Relaxed structures from a DFT study of these cases:
- the reaction AlCl3* + PMe3(g) → AlCl3(PMe3)* at a top Al atom (originally bonded to 3 O) on bare amorphous Al2O3
- the reaction AlCl3(PMe3)* + 3 H* (on O) → Al vacancy holding 3 H + AlCl3(PMe3)(g) at a top Al atom (originally bonded to 3 O) on bare amorphous Al2O3
- the reaction Al* + 3 HCl(g) + PMe3(g) → Al vacancy holding 3 H + AlCl3(PMe3)(g) at a top Al atom (originally bonded to 3 O) on bare amorphous Al2O3
- a top Al atom (originally bonded to 3 O) carrying 3 Cl (the surface has 3 H on its O atoms) on bare amorphous Al2O3
- a top Al atom (originally bonded to 3 O) carrying 3 Cl and 1 PMe3 (the surface has 3 H on its O atoms) on bare amorphous Al2O3

They can include metastable forms and reference structures, such as a clean host or a free molecule. Learned potentials proposed many of the starting structures, and made any amorphous part.

A slab (Al36C3Cl3H18O57P), relaxed in r2SCAN+rVV10 with the first 52 atoms held:
118
Lattice="10.3634 0 0 -0.0736 10.699 0 0 0 30" pbc="T T F"
H 0.559 4.656 6
H 9.607 0.713 6.199
H 5.632 10.403 6.731
O 0.467 5.129 6.829
O 9.748 10.666 6.761
H 9.216 6.821 7.071
O 5.081 10.394 7.52
H 5.85 3.325 7.611
H 1.074 0.032 7.696
O 8.667 6.339 7.703
O 9.895 2.857 7.856
O 7.309 9.059 7.923
O 7.394 1.112 8.008
O 5.21 2.731 8.013
O 2.407 3.369 8.13
Al 9.449 4.684 8.081
Al 1.776 5.05 8.104
O 2.843 6.349 8.106
Al 8.641 10.293 8.097
O 1.708 0.529 8.281
Al 1.059 2.227 8.485
Al 5.694 1.061 8.626
O 7.882 4.029 8.639
O 9.609 8.793 8.656
Al 8.473 2.212 8.85
Al 5.698 9.097 8.78
Al 8.071 7.672 8.858
O 3.776 9.044 9.201
Al 3.864 3.176 9.336
O 0.419 4.942 9.326
O 9.387 0.712 9.424
Al 3.141 7.388 9.432
O 4.031 1.361 9.509
O 6.329 7.542 9.528
Al 2.936 10.63 9.5
O 5.972 10.427 9.972
Al 6.879 4.149 10.114
O 0.801 2.328 10.245
O 5.134 4.168 10.174
Al 10.305 8.272 10.16
O 1.593 7.613 10.329
O 9.011 7.104 10.36
O 7.605 2.534 10.503
O 2.728 4.054 10.619
Al 0.226 0.58 10.739
O 4.096 6.629 10.674
Al 0.954 4.024 10.781
O 1.936 10.629 10.955
O 7.274 5.504 11.122
Al 5.875 6.843 11.183
O 9.971 9.604 11.252
Al 4.009 4.947 11.604
Al 5.908 10.139 11.712
Al 8.928 6.011 11.784
O 10.15 4.634 11.934
Al 8.108 1.856 12.042
Al 1.732 7.189 12.055
O 9.799 1.352 12.167
O 6.284 8.397 12.175
O 2.262 5.627 12.532
O 5.304 5.827 12.535
O 0.009 7.344 12.521
O 7.188 0.435 12.61
O 4.366 10.476 12.589
Al 2.47 10.283 12.675
O 2.62 8.426 12.917
Al 9.957 9.025 12.914
O 3.877 3.982 13.26
O 2.243 1.371 13.376
O 7.713 2.894 13.426
O 0.818 10.115 13.534
O 8.665 5.63 13.603
Al 0.432 1.205 13.669
Al 10.183 4.686 13.757
Al 6.894 8.359 13.863
O 8.491 9.109 13.874
Al 3.351 2.513 14.025
O 0.043 2.982 14.204
Al 2.591 5.109 14.211
Al 5.225 5.779 14.227
Al 7.834 0.08 14.421
Al 4.746 10.607 14.364
O 4.836 1.705 14.498
Al 6.292 2.738 14.568
O 3.669 6.484 14.686
O 6.534 6.893 14.71
Al 2.932 8.136 14.657
O 6.261 9.798 14.707
O 9.442 0.799 14.795
Al 8.815 2.474 14.936
O 0.956 5.476 14.897
O 6.133 4.456 14.998
Al 7.694 5.516 15.072
O 3.502 9.697 15.082
O 2.698 3.57 15.296
O 7.277 1.58 15.454
O 1.439 7.894 15.637
H 0.876 8.676 15.648
O 8.572 4.057 15.795
H 2.037 3.471 15.992
Cl 8.874 6.904 16.455
H 9.193 4.207 16.563
Al 0.951 6.314 16.582
Cl 3.022 5.973 17.434
Cl 0.31 4.378 17.737
H 2.045 9.662 17.856
H 9.488 9.483 18.126
P 0.757 7.77 18.653
H 3.061 8.467 18.658
C 2.108 8.99 18.714
C 9.657 8.813 18.97
H 8.771 8.19 19.087
H 2.054 9.575 19.634
H 9.806 9.412 19.871
H 1.826 6.209 20.129
C 0.932 6.827 20.196
H 0.07 6.17 20.313
H 1.003 7.498 21.054

A slab (Al36C3Cl3H18O57P), relaxed in r2SCAN+rVV10 with the first 52 atoms held:
118
Lattice="10.3634 0 0 -0.0736 10.699 0 0 0 30" pbc="T T F"
H 0.559 4.656 6
H 9.607 0.713 6.199
H 5.632 10.403 6.731
O 0.467 5.129 6.829
O 9.748 10.666 6.761
H 9.216 6.821 7.071
O 5.081 10.394 7.52
H 5.85 3.325 7.611
H 1.074 0.032 7.696
O 8.667 6.339 7.703
O 9.895 2.857 7.856
O 7.309 9.059 7.923
O 7.394 1.112 8.008
O 5.21 2.731 8.013
O 2.407 3.369 8.13
Al 9.449 4.684 8.081
Al 1.776 5.05 8.104
O 2.843 6.349 8.106
Al 8.641 10.293 8.097
O 1.708 0.529 8.281
Al 1.059 2.227 8.485
Al 5.694 1.061 8.626
O 7.882 4.029 8.639
O 9.609 8.793 8.656
Al 8.473 2.212 8.85
Al 5.698 9.097 8.78
Al 8.071 7.672 8.858
O 3.776 9.044 9.201
Al 3.864 3.176 9.336
O 0.419 4.942 9.326
O 9.387 0.712 9.424
Al 3.141 7.388 9.432
O 4.031 1.361 9.509
O 6.329 7.542 9.528
Al 2.936 10.63 9.5
O 5.972 10.427 9.972
Al 6.879 4.149 10.114
O 0.801 2.328 10.245
O 5.134 4.168 10.174
Al 10.305 8.272 10.16
O 1.593 7.613 10.329
O 9.011 7.104 10.36
O 7.605 2.534 10.503
O 2.728 4.054 10.619
Al 0.226 0.58 10.739
O 4.096 6.629 10.674
Al 0.954 4.024 10.781
O 1.936 10.629 10.955
O 7.274 5.504 11.122
Al 5.875 6.843 11.183
O 9.971 9.604 11.252
Al 4.009 4.947 11.604
Al 5.913 10.135 11.713
Al 8.933 6.016 11.788
O 10.168 4.648 11.945
Al 8.112 1.849 12.039
Al 1.736 7.187 12.051
O 9.805 1.362 12.161
O 6.285 8.393 12.174
O 2.295 5.639 12.543
O 5.294 5.834 12.532
O 0.017 7.342 12.519
O 7.192 0.431 12.609
O 4.371 10.475 12.595
Al 2.48 10.283 12.669
O 2.64 8.411 12.916
Al 9.973 9.023 12.926
O 3.895 3.995 13.294
O 2.258 1.381 13.371
O 7.723 2.891 13.42
O 0.839 10.126 13.503
O 8.656 5.635 13.602
Al 0.446 1.205 13.656
Al 10.175 4.695 13.773
Al 6.896 8.346 13.864
O 8.493 9.096 13.866
Al 3.355 2.517 14.04
O 0.059 2.986 14.202
Al 2.573 5.107 14.219
Al 5.217 5.744 14.217
Al 7.85 0.061 14.425
Al 4.753 10.598 14.371
O 4.836 1.702 14.513
Al 6.308 2.717 14.559
Al 2.935 8.12 14.649
O 6.506 6.88 14.702
O 6.269 9.789 14.707
O 9.454 0.793 14.77
O 3.67 6.436 14.792
Al 8.829 2.458 14.927
O 0.951 5.515 14.9
O 6.145 4.436 14.994
Al 7.696 5.518 15.08
O 3.524 9.669 15.091
O 2.656 3.569 15.304
O 7.291 1.567 15.447
O 1.476 7.884 15.654
O 8.59 4.038 15.785
H 1.912 3.448 15.914
H 1.269 8.671 16.179
H 9.213 4.197 16.537
Cl 8.797 6.834 16.502
Al 0.914 6.373 16.62
H 4.676 4.503 16.75
H 4.864 7.489 16.9
Cl 0.465 4.327 17.656
C 4.266 4.611 17.749
C 4.306 7.474 17.836
P 3.16 6.055 17.903
H 3.738 8.401 17.923
H 3.7 3.709 17.989
Cl 0.617 7.819 18.367
H 5.089 4.71 18.459
H 5.02 7.417 18.66
C 2.803 5.939 19.689
H 2.033 5.189 19.864
H 2.441 6.894 20.059
H 3.717 5.653 20.213

A slab (Al36C3Cl3H18O57P), relaxed in r2SCAN+rVV10 with the first 52 atoms held:
118
Lattice="10.3634 0 0 -0.0736 10.699 0 0 0 30" pbc="T T F"
H 0.559 4.656 6
H 9.607 0.713 6.199
H 5.632 10.403 6.731
O 0.467 5.129 6.829
O 9.748 10.666 6.761
H 9.216 6.821 7.071
O 5.081 10.394 7.52
H 5.85 3.325 7.611
H 1.074 0.032 7.696
O 8.667 6.339 7.703
O 9.895 2.857 7.856
O 7.309 9.059 7.923
O 7.394 1.112 8.008
O 5.21 2.731 8.013
O 2.407 3.369 8.13
Al 9.449 4.684 8.081
Al 1.776 5.05 8.104
O 2.843 6.349 8.106
Al 8.641 10.293 8.097
O 1.708 0.529 8.281
Al 1.059 2.227 8.485
Al 5.694 1.061 8.626
O 7.882 4.029 8.639
O 9.609 8.793 8.656
Al 8.473 2.212 8.85
Al 5.698 9.097 8.78
Al 8.071 7.672 8.858
O 3.776 9.044 9.201
Al 3.864 3.176 9.336
O 0.419 4.942 9.326
O 9.387 0.712 9.424
Al 3.141 7.388 9.432
O 4.031 1.361 9.509
O 6.329 7.542 9.528
Al 2.936 10.63 9.5
O 5.972 10.427 9.972
Al 6.879 4.149 10.114
O 0.801 2.328 10.245
O 5.134 4.168 10.174
Al 10.305 8.272 10.16
O 1.593 7.613 10.329
O 9.011 7.104 10.36
O 7.605 2.534 10.503
O 2.728 4.054 10.619
Al 0.226 0.58 10.739
O 4.096 6.629 10.674
Al 0.954 4.024 10.781
O 1.936 10.629 10.955
O 7.274 5.504 11.122
Al 5.875 6.843 11.183
O 9.971 9.604 11.252
Al 4.009 4.947 11.604
Al 5.847 10.18 11.715
Al 8.924 6.027 11.78
Al 8.093 1.878 12.022
O 10.207 4.7 11.961
Al 1.787 7.172 12.068
O 9.77 1.351 12.159
O 6.252 8.438 12.157
O 0.062 7.36 12.54
O 7.125 0.495 12.584
O 5.224 5.932 12.588
O 4.315 10.523 12.627
O 2.402 5.605 12.687
Al 2.426 10.338 12.681
O 4.524 3.514 12.81
Al 9.956 9.046 12.921
O 2.589 8.464 12.95
O 2.143 1.446 13.265
O 7.686 3.048 13.277
O 8.621 5.714 13.577
O 0.786 10.156 13.584
Al 0.356 1.257 13.691
Al 3.416 2.524 13.678
Al 10.09 4.699 13.784
Al 6.879 8.447 13.833
O 8.463 9.186 13.83
Al 6.04 2.918 14.174
O 10.32 3.016 14.209
Al 5.193 5.983 14.275
Al 7.728 0.186 14.379
Al 4.69 10.689 14.428
Al 2.41 5.427 14.452
O 4.674 1.729 14.594
O 6.527 7.023 14.743
Al 2.844 8.288 14.711
O 6.209 9.85 14.697
O 9.322 0.884 14.799
O 3.64 6.669 14.794
Al 8.639 2.566 14.851
O 2.835 3.759 14.867
O 6.059 4.582 14.93
O 0.758 5.547 14.993
Al 7.626 5.584 15.031
O 7.081 1.737 15.202
O 3.428 9.811 15.156
H 0.749 8.676 15.631
O 8.518 4.158 15.733
O 1.373 7.941 15.702
H 2.582 3.537 15.773
Cl 8.803 7.072 16.445
H 9.062 4.274 16.565
Al 0.699 6.372 16.682
Cl 2.782 5.651 17.313
H 2.286 9.567 17.782
Cl 10.256 4.607 17.972
H 9.736 9.695 18.097
H 3.197 8.264 18.545
C 2.318 8.901 18.645
P 0.831 7.855 18.685
C 9.849 9.049 18.97
H 8.911 8.515 19.118
H 2.396 9.494 19.558
H 10.061 9.669 19.843
H 1.787 6.245 20.183
C 0.961 6.953 20.255
H 0.045 6.388 20.422
H 1.132 7.642 21.084

A slab (Al36C3Cl3H18O57P), relaxed in r2SCAN+rVV10 with the first 52 atoms held:
118
Lattice="10.3634 0 0 -0.0736 10.699 0 0 0 30" pbc="T T F"
H 0.559 4.656 6
H 9.607 0.713 6.199
H 5.632 10.403 6.731
O 0.467 5.129 6.829
O 9.748 10.666 6.761
H 9.216 6.821 7.071
O 5.081 10.394 7.52
H 5.85 3.325 7.611
H 1.074 0.032 7.696
O 8.667 6.339 7.703
O 9.895 2.857 7.856
O 7.309 9.059 7.923
O 7.394 1.112 8.008
O 5.21 2.731 8.013
O 2.407 3.369 8.13
Al 9.449 4.684 8.081
Al 1.776 5.05 8.104
O 2.843 6.349 8.106
Al 8.641 10.293 8.097
O 1.708 0.529 8.281
Al 1.059 2.227 8.485
Al 5.694 1.061 8.626
O 7.882 4.029 8.639
O 9.609 8.793 8.656
Al 8.473 2.212 8.85
Al 5.698 9.097 8.78
Al 8.071 7.672 8.858
O 3.776 9.044 9.201
Al 3.864 3.176 9.336
O 0.419 4.942 9.326
O 9.387 0.712 9.424
Al 3.141 7.388 9.432
O 4.031 1.361 9.509
O 6.329 7.542 9.528
Al 2.936 10.63 9.5
O 5.972 10.427 9.972
Al 6.879 4.149 10.114
O 0.801 2.328 10.245
O 5.134 4.168 10.174
Al 10.305 8.272 10.16
O 1.593 7.613 10.329
O 9.011 7.104 10.36
O 7.605 2.534 10.503
O 2.728 4.054 10.619
Al 0.226 0.58 10.739
O 4.096 6.629 10.674
Al 0.954 4.024 10.781
O 1.936 10.629 10.955
O 7.274 5.504 11.122
Al 5.875 6.843 11.183
O 9.971 9.604 11.252
Al 4.009 4.947 11.604
Al 5.859 10.173 11.717
Al 8.927 6.029 11.783
Al 8.101 1.874 12.022
O 10.202 4.687 11.982
Al 1.782 7.173 12.054
O 9.783 1.365 12.156
O 6.26 8.433 12.156
O 0.063 7.351 12.527
O 7.133 0.493 12.588
O 2.408 5.61 12.631
O 5.222 5.942 12.585
O 4.324 10.506 12.63
Al 2.44 10.315 12.674
O 4.48 3.584 12.898
Al 9.964 9.031 12.932
O 2.615 8.424 12.959
O 2.171 1.417 13.269
O 7.712 3.034 13.295
O 0.806 10.146 13.547
O 8.6 5.736 13.577
Al 0.38 1.225 13.672
Al 3.413 2.512 13.715
Al 10.052 4.71 13.821
Al 6.878 8.43 13.838
O 8.464 9.167 13.829
Al 6.082 2.888 14.224
O 0.021 3.013 14.239
Al 5.194 5.928 14.267
Al 7.751 0.16 14.385
Al 2.382 5.358 14.361
Al 4.697 10.662 14.435
O 4.699 1.714 14.592
O 6.483 7.013 14.746
Al 2.852 8.225 14.714
O 6.224 9.843 14.698
O 9.347 0.87 14.769
Al 8.677 2.537 14.858
O 2.611 3.666 14.861
O 3.611 6.529 14.873
O 6.089 4.561 14.957
O 0.779 5.601 14.976
Al 7.638 5.608 15.063
O 7.118 1.721 15.23
H 1.735 3.366 15.178
O 3.47 9.735 15.161
O 8.586 4.152 15.686
O 1.398 7.947 15.72
H 1.193 8.742 16.237
H 9.182 4.27 16.48
Cl 8.722 6.954 16.511
H 4.479 4.471 16.663
Al 0.734 6.473 16.729
H 4.74 7.452 16.984
C 4.013 4.497 17.644
H 3.372 3.621 17.746
Cl 0.214 4.47 17.76
P 3.003 5.995 17.915
C 4.214 7.361 17.934
H 3.687 8.295 18.133
H 4.802 4.449 18.398
Cl 0.545 7.939 18.447
H 4.952 7.195 18.721
C 2.657 5.796 19.695
H 1.95 4.984 19.847
H 2.228 6.711 20.093
H 3.593 5.566 20.208

A slab (Al36C3Cl3H18O57P), relaxed in r2SCAN+rVV10 with the first 52 atoms held:
118
Lattice="10.3634 0 0 -0.0736 10.699 0 0 0 30" pbc="T T F"
H 0.559 4.656 6
H 9.607 0.713 6.199
H 5.632 10.403 6.731
O 0.467 5.129 6.829
O 9.748 10.666 6.761
H 9.216 6.821 7.071
O 5.081 10.394 7.52
H 5.85 3.325 7.611
H 1.074 0.032 7.696
O 8.667 6.339 7.703
O 9.895 2.857 7.856
O 7.309 9.059 7.923
O 7.394 1.112 8.008
O 5.21 2.731 8.013
O 2.407 3.369 8.13
Al 9.449 4.684 8.081
Al 1.776 5.05 8.104
O 2.843 6.349 8.106
Al 8.641 10.293 8.097
O 1.708 0.529 8.281
Al 1.059 2.227 8.485
Al 5.694 1.061 8.626
O 7.882 4.029 8.639
O 9.609 8.793 8.656
Al 8.473 2.212 8.85
Al 5.698 9.097 8.78
Al 8.071 7.672 8.858
O 3.776 9.044 9.201
Al 3.864 3.176 9.336
O 0.419 4.942 9.326
O 9.387 0.712 9.424
Al 3.141 7.388 9.432
O 4.031 1.361 9.509
O 6.329 7.542 9.528
Al 2.936 10.63 9.5
O 5.972 10.427 9.972
Al 6.879 4.149 10.114
O 0.801 2.328 10.245
O 5.134 4.168 10.174
Al 10.305 8.272 10.16
O 1.593 7.613 10.329
O 9.011 7.104 10.36
O 7.605 2.534 10.503
O 2.728 4.054 10.619
Al 0.226 0.58 10.739
O 4.096 6.629 10.674
Al 0.954 4.024 10.781
O 1.936 10.629 10.955
O 7.274 5.504 11.122
Al 5.875 6.843 11.183
O 9.971 9.604 11.252
Al 4.009 4.947 11.604
Al 5.921 10.149 11.714
Al 8.94 6.021 11.786
O 10.098 4.565 11.949
Al 1.76 7.191 12.044
Al 8.128 1.884 12.053
O 9.816 1.352 12.178
O 6.277 8.403 12.17
O 2.322 5.636 12.496
O 0.029 7.32 12.492
O 7.216 0.44 12.616
O 5.289 5.837 12.551
O 4.385 10.487 12.604
Al 2.492 10.263 12.663
O 2.678 8.408 12.903
Al 9.97 8.992 12.908
O 3.888 3.977 13.292
O 2.277 1.339 13.416
O 7.708 2.967 13.36
O 0.845 10.082 13.494
O 8.61 5.693 13.602
Al 0.44 1.143 13.674
Al 9.929 4.476 13.761
Al 6.872 8.343 13.857
O 8.491 9.046 13.858
Al 3.395 2.487 14.047
Al 2.535 5.059 14.165
Al 5.16 5.74 14.24
O 0.064 2.862 14.295
Al 7.868 0.06 14.379
Al 4.752 10.586 14.384
O 4.9 1.701 14.529
Al 6.4 2.735 14.528
O 0.826 5.363 14.704
O 6.469 6.889 14.714
Al 2.873 8.102 14.671
O 6.292 9.809 14.713
O 9.473 0.669 14.813
O 3.598 6.39 14.811
O 6.119 4.435 15.044
Al 7.628 5.51 15.048
H 0.756 6.334 14.974
O 3.55 9.623 15.113
O 2.638 3.545 15.297
Al 9.026 2.323 15.353
O 1.327 7.747 15.421
O 7.356 1.615 15.501
H 0.765 8.496 15.63
O 8.717 4.149 15.735
H 1.83 3.333 15.778
Cl 8.389 6.659 16.931
Cl 10.026 2.269 17.444
Al 9.268 4.525 17.394
H 5.519 4.539 17.463
H 6.781 1.879 17.904
C 5.843 4.835 18.462
Cl 0.598 5.245 18.473
H 5.987 5.914 18.471
C 6.966 2.238 18.92
P 7.4 3.995 18.86
H 5.074 4.558 19.186
H 7.799 1.668 19.329
H 6.076 2.093 19.535
C 7.786 4.476 20.566
H 7.991 5.546 20.599
H 8.682 3.948 20.894
H 6.955 4.241 21.233

A slab (Al36C3Cl3H18O57P), relaxed in r2SCAN+rVV10 with the first 52 atoms held:
118
Lattice="10.3634 0 0 -0.0736 10.699 0 0 0 30" pbc="T T F"
H 0.559 4.656 6
H 9.607 0.713 6.199
H 5.632 10.403 6.731
O 0.467 5.129 6.829
O 9.748 10.666 6.761
H 9.216 6.821 7.071
O 5.081 10.394 7.52
H 5.85 3.325 7.611
H 1.074 0.032 7.696
O 8.667 6.339 7.703
O 9.895 2.857 7.856
O 7.309 9.059 7.923
O 7.394 1.112 8.008
O 5.21 2.731 8.013
O 2.407 3.369 8.13
Al 9.449 4.684 8.081
Al 1.776 5.05 8.104
O 2.843 6.349 8.106
Al 8.641 10.293 8.097
O 1.708 0.529 8.281
Al 1.059 2.227 8.485
Al 5.694 1.061 8.626
O 7.882 4.029 8.639
O 9.609 8.793 8.656
Al 8.473 2.212 8.85
Al 5.698 9.097 8.78
Al 8.071 7.672 8.858
O 3.776 9.044 9.201
Al 3.864 3.176 9.336
O 0.419 4.942 9.326
O 9.387 0.712 9.424
Al 3.141 7.388 9.432
O 4.031 1.361 9.509
O 6.329 7.542 9.528
Al 2.936 10.63 9.5
O 5.972 10.427 9.972
Al 6.879 4.149 10.114
O 0.801 2.328 10.245
O 5.134 4.168 10.174
Al 10.305 8.272 10.16
O 1.593 7.613 10.329
O 9.011 7.104 10.36
O 7.605 2.534 10.503
O 2.728 4.054 10.619
Al 0.226 0.58 10.739
O 4.096 6.629 10.674
Al 0.954 4.024 10.781
O 1.936 10.629 10.955
O 7.274 5.504 11.122
Al 5.875 6.843 11.183
O 9.971 9.604 11.252
Al 4.009 4.947 11.604
Al 5.958 10.15 11.717
Al 8.926 6.006 11.762
O 10.102 4.585 11.939
Al 1.77 7.178 12.046
Al 8.133 1.889 12.05
O 9.817 1.314 12.18
O 6.299 8.403 12.181
O 0.063 7.349 12.517
O 7.247 0.436 12.625
O 2.264 5.622 12.582
O 5.278 5.854 12.551
O 4.419 10.489 12.606
Al 2.533 10.266 12.654
O 2.738 8.395 12.873
Al 9.966 9.009 12.885
O 7.658 3.014 13.278
O 3.907 4.006 13.319
O 2.33 1.316 13.423
O 8.593 5.743 13.527
O 0.882 10.047 13.512
Al 0.48 1.144 13.661
Al 9.9 4.494 13.766
Al 6.9 8.346 13.877
O 8.519 9.065 13.863
Al 3.448 2.49 14.049
O 0.089 2.859 14.169
Al 5.155 5.668 14.237
Al 2.451 5.048 14.27
Al 7.934 0.085 14.402
Al 4.815 10.609 14.382
O 4.963 1.712 14.531
Al 6.469 2.754 14.538
Al 3.069 8.073 14.591
O 6.444 6.888 14.72
O 6.348 9.834 14.735
O 9.559 0.667 14.846
O 3.601 6.369 14.836
O 0.75 5.336 14.91
Al 7.665 5.545 15
O 6.181 4.442 15.061
O 3.629 9.602 15.097
H 0.88 7.127 15.206
H 0.883 8.759 15.154
O 2.701 3.513 15.32
Al 9.167 2.356 15.388
O 1.399 7.958 15.371
O 7.48 1.671 15.49
O 8.867 4.231 15.585
H 2.034 3.23 15.961
Cl 8.877 6.97 16.431
Al 10.227 5.023 16.598
Cl 0.241 2.488 17.155
Cl 1.59 5.66 17.785
H 6.684 4.626 17.938
H 7.383 3.02 18.152
C 7.298 4.012 18.599
P 8.953 4.753 18.774
H 7.952 6.939 19.082
H 6.796 3.929 19.566
C 8.638 6.317 19.654
H 9.774 2.707 19.779
H 9.58 6.856 19.763
C 9.747 3.754 20.073
H 0.407 4.103 20.206
H 8.216 6.119 20.64
H 9.2 3.857 21.012

A slab (Al36C3Cl3H18O57P), relaxed in r2SCAN+rVV10 with the first 52 atoms held:
118
Lattice="10.3634 0 0 -0.0736 10.699 0 0 0 30" pbc="T T F"
H 0.559 4.656 6
H 9.607 0.713 6.199
H 5.632 10.403 6.731
O 0.467 5.129 6.829
O 9.748 10.666 6.761
H 9.216 6.821 7.071
O 5.081 10.394 7.52
H 5.85 3.325 7.611
H 1.074 0.032 7.696
O 8.667 6.339 7.703
O 9.895 2.857 7.856
O 7.309 9.059 7.923
O 7.394 1.112 8.008
O 5.21 2.731 8.013
O 2.407 3.369 8.13
Al 9.449 4.684 8.081
Al 1.776 5.05 8.104
O 2.843 6.349 8.106
Al 8.641 10.293 8.097
O 1.708 0.529 8.281
Al 1.059 2.227 8.485
Al 5.694 1.061 8.626
O 7.882 4.029 8.639
O 9.609 8.793 8.656
Al 8.473 2.212 8.85
Al 5.698 9.097 8.78
Al 8.071 7.672 8.858
O 3.776 9.044 9.201
Al 3.864 3.176 9.336
O 0.419 4.942 9.326
O 9.387 0.712 9.424
Al 3.141 7.388 9.432
O 4.031 1.361 9.509
O 6.329 7.542 9.528
Al 2.936 10.63 9.5
O 5.972 10.427 9.972
Al 6.879 4.149 10.114
O 0.801 2.328 10.245
O 5.134 4.168 10.174
Al 10.305 8.272 10.16
O 1.593 7.613 10.329
O 9.011 7.104 10.36
O 7.605 2.534 10.503
O 2.728 4.054 10.619
Al 0.226 0.58 10.739
O 4.096 6.629 10.674
Al 0.954 4.024 10.781
O 1.936 10.629 10.955
O 7.274 5.504 11.122
Al 5.875 6.843 11.183
O 9.971 9.604 11.252
Al 4.009 4.947 11.604
Al 5.883 10.148 11.701
Al 8.927 6.051 11.793
O 10.164 4.682 11.939
Al 8.102 1.826 12.02
O 9.793 1.396 12.135
Al 1.809 7.171 12.061
O 6.285 8.409 12.147
O 0.059 7.338 12.516
O 7.199 0.411 12.581
O 5.216 5.922 12.626
O 4.359 10.532 12.568
O 4.522 3.455 12.708
O 2.45 5.622 12.651
Al 2.463 10.354 12.679
O 2.608 8.475 12.92
Al 10.011 9.031 12.932
O 2.22 1.462 13.301
O 7.6 2.858 13.411
O 0.808 10.204 13.52
Al 0.412 1.291 13.647
O 8.576 5.672 13.612
Al 10.051 4.673 13.742
Al 3.413 2.599 13.822
Al 5.891 3.182 13.825
Al 6.892 8.401 13.826
O 8.507 9.101 13.869
O 10.307 3.02 14.201
Al 4.804 0.013 14.339
Al 5.144 6.045 14.331
Al 7.823 0.053 14.365
Al 2.44 5.366 14.432
O 4.906 1.78 14.524
O 9.351 0.871 14.692
Al 2.771 8.334 14.709
O 6.226 9.834 14.651
O 0.74 5.63 14.796
O 6.528 7.022 14.766
Al 8.677 2.529 14.945
O 2.931 3.831 14.892
O 6.039 4.594 14.894
O 3.578 6.686 14.904
O 3.424 9.878 15.047
Al 7.611 5.543 15.128
H 0.612 6.581 15.119
O 1.227 7.979 15.46
O 7.346 1.43 15.644
O 8.555 4.084 15.812
H 0.708 8.681 15.854
H 6.475 1.65 15.988
H 1.199 0.883 16.177
H 1.997 2.397 16.675
C 1.463 1.513 17.029
Cl 8.374 6.613 16.954
H 9.074 0.098 17.105
Al 9.223 4.319 17.466
H 2.111 0.925 17.681
P 10.313 2.013 17.918
Cl 0.784 5.147 17.952
C 9.359 0.469 18.086
H 9.883 10.415 18.603
H 8.454 0.668 18.662
Cl 7.764 3.921 18.981
C 0.54 2.254 19.627
H 1.308 3.023 19.644
H 0.946 1.312 20
H 10.073 2.571 20.257
